Relaxed structures: I4/mcm Ta2Ni(101) on Fm-3m NdSb(100)

6 cells of Ta2Ni(101) on 7 of NdSb(100), with [11-1] along [01-3]; the film is strained by +2.0% and −3.4% in the plane and +0.7% along its normal. The learned potential PET-MAD placed the film on the substrate, for up to three pairs of terminations. DFT then relaxed up to 6 Å on each side of the interface, with the rest of the substrate held and the rest of the film rigid, and the same atoms of each slab alone.

The strained slab of I4/mcm Ta2Ni(101) alone (42 Ni and 84 Ta atoms), relaxed in r2SCAN+rVV10:
126
Lattice="4.5158 9.0317 0 -13.5475 4.5158 0 0 0 25.6" pbc="T T F"
Ta -7.106 3.576 6.489
Ta -1.085 5.081 6.489
Ta -10.869 6.587 6.489
Ta -4.848 8.092 6.489
Ta 1.173 9.597 6.489
Ta -8.611 11.102 6.489
Ta -4.806 2.648 7.475
Ta 1.216 4.153 7.475
Ta -8.569 5.658 7.475
Ta -2.547 7.164 7.475
Ta 3.474 8.669 7.475
Ta -6.311 10.174 7.475
Ni 0.638 1.561 7.692
Ni -9.147 3.067 7.692
Ni -3.125 4.572 7.692
Ni 2.896 6.077 7.692
Ni -6.889 7.582 7.692
Ni -0.867 9.088 7.692
Ta -1.715 2.469 7.946
Ta -11.499 3.974 7.946
Ta -5.478 5.48 7.946
Ta 0.543 6.985 7.946
Ta -9.241 8.49 7.946
Ta -3.22 9.996 7.945
Ta -7.079 3.541 9.282
Ta -1.058 5.046 9.282
Ta -10.842 6.551 9.282
Ta -4.821 8.057 9.282
Ta 1.2 9.562 9.282
Ta -8.584 11.067 9.282
Ni 0.319 2.96 9.623
Ni -9.466 4.465 9.623
Ni -3.444 5.971 9.623
Ni 2.577 7.476 9.623
Ni -7.208 8.981 9.623
Ni -1.186 10.486 9.623
Ta -0.176 0.44 9.996
Ta -3.939 3.451 9.996
Ta 2.082 4.956 9.996
Ta -7.702 6.461 9.996
Ta -1.681 7.966 9.996
Ta -5.444 10.977 9.996
Ta -1.705 2.463 11.2
Ta -11.49 3.968 11.2
Ta -5.468 5.473 11.2
Ta 0.553 6.979 11.2
Ta -9.232 8.484 11.2
Ta -3.211 9.989 11.2
Ni -5.974 2.914 11.539
Ni 0.048 4.419 11.539
Ni -9.737 5.925 11.539
Ni -3.716 7.43 11.539
Ni 2.306 8.935 11.539
Ni -7.479 10.441 11.539
Ta -8.338 3.834 11.904
Ta -2.317 5.34 11.904
Ta -12.101 6.845 11.904
Ta -6.08 8.35 11.904
Ta -0.059 9.856 11.904
Ta -9.843 11.361 11.904
Ta -0.158 0.386 13.109
Ta -3.921 3.396 13.109
Ta 2.1 4.902 13.109
Ta -7.684 6.407 13.109
Ta -1.663 7.912 13.109
Ta -5.426 10.923 13.109
Ni -2.511 1.314 13.466
Ni -6.274 4.325 13.466
Ni -0.253 5.83 13.466
Ni -10.037 7.335 13.466
Ni -4.016 8.841 13.466
Ni -7.779 11.851 13.466
Ta -0.751 3.289 13.798
Ta -10.536 4.794 13.798
Ta -4.515 6.299 13.798
Ta 1.507 7.805 13.798
Ta -8.278 9.31 13.798
Ta -2.257 10.815 13.798
Ta -8.334 3.792 15.011
Ta -2.313 5.297 15.011
Ta -12.097 6.802 15.011
Ta -6.076 8.308 15.011
Ta -0.055 9.813 15.011
Ta -9.839 11.318 15.011
Ni -2.804 2.774 15.365
Ni -12.588 4.279 15.365
Ni -6.567 5.784 15.365
Ni -0.546 7.29 15.365
Ni -10.33 8.795 15.365
Ni -4.309 10.3 15.365
Ta -1.409 0.687 15.697
Ta -5.172 3.698 15.697
Ta 0.849 5.203 15.697
Ta -8.935 6.708 15.697
Ta -2.914 8.213 15.697
Ta -6.677 11.224 15.697
Ta -0.801 3.301 17.009
Ta -10.586 4.806 17.009
Ta -4.564 6.312 17.009
Ta 1.457 7.817 17.009
Ta -8.328 9.322 17.009
Ta -2.306 10.828 17.009
Ni -3.128 4.182 17.297
Ni -12.912 5.687 17.297
Ni -6.891 7.192 17.297
Ni -0.87 8.697 17.297
Ni -10.654 10.203 17.297
Ni -4.633 11.708 17.297
Ta -3.673 1.634 17.519
Ta -7.436 4.645 17.519
Ta -1.415 6.15 17.519
Ta -11.2 7.655 17.519
Ta -5.179 9.16 17.519
Ta -8.942 12.171 17.519
Ta -1.382 0.753 18.597
Ta -5.145 3.764 18.597
Ta 0.876 5.269 18.597
Ta -8.908 6.775 18.597
Ta -2.887 8.28 18.597
Ta -6.65 11.29 18.597
Ni 0.415 2.809 19.083
Ni -9.37 4.314 19.083
Ni -3.349 5.819 19.083
Ni 2.672 7.325 19.083
Ni -7.112 8.83 19.083
Ni -1.091 10.335 19.083
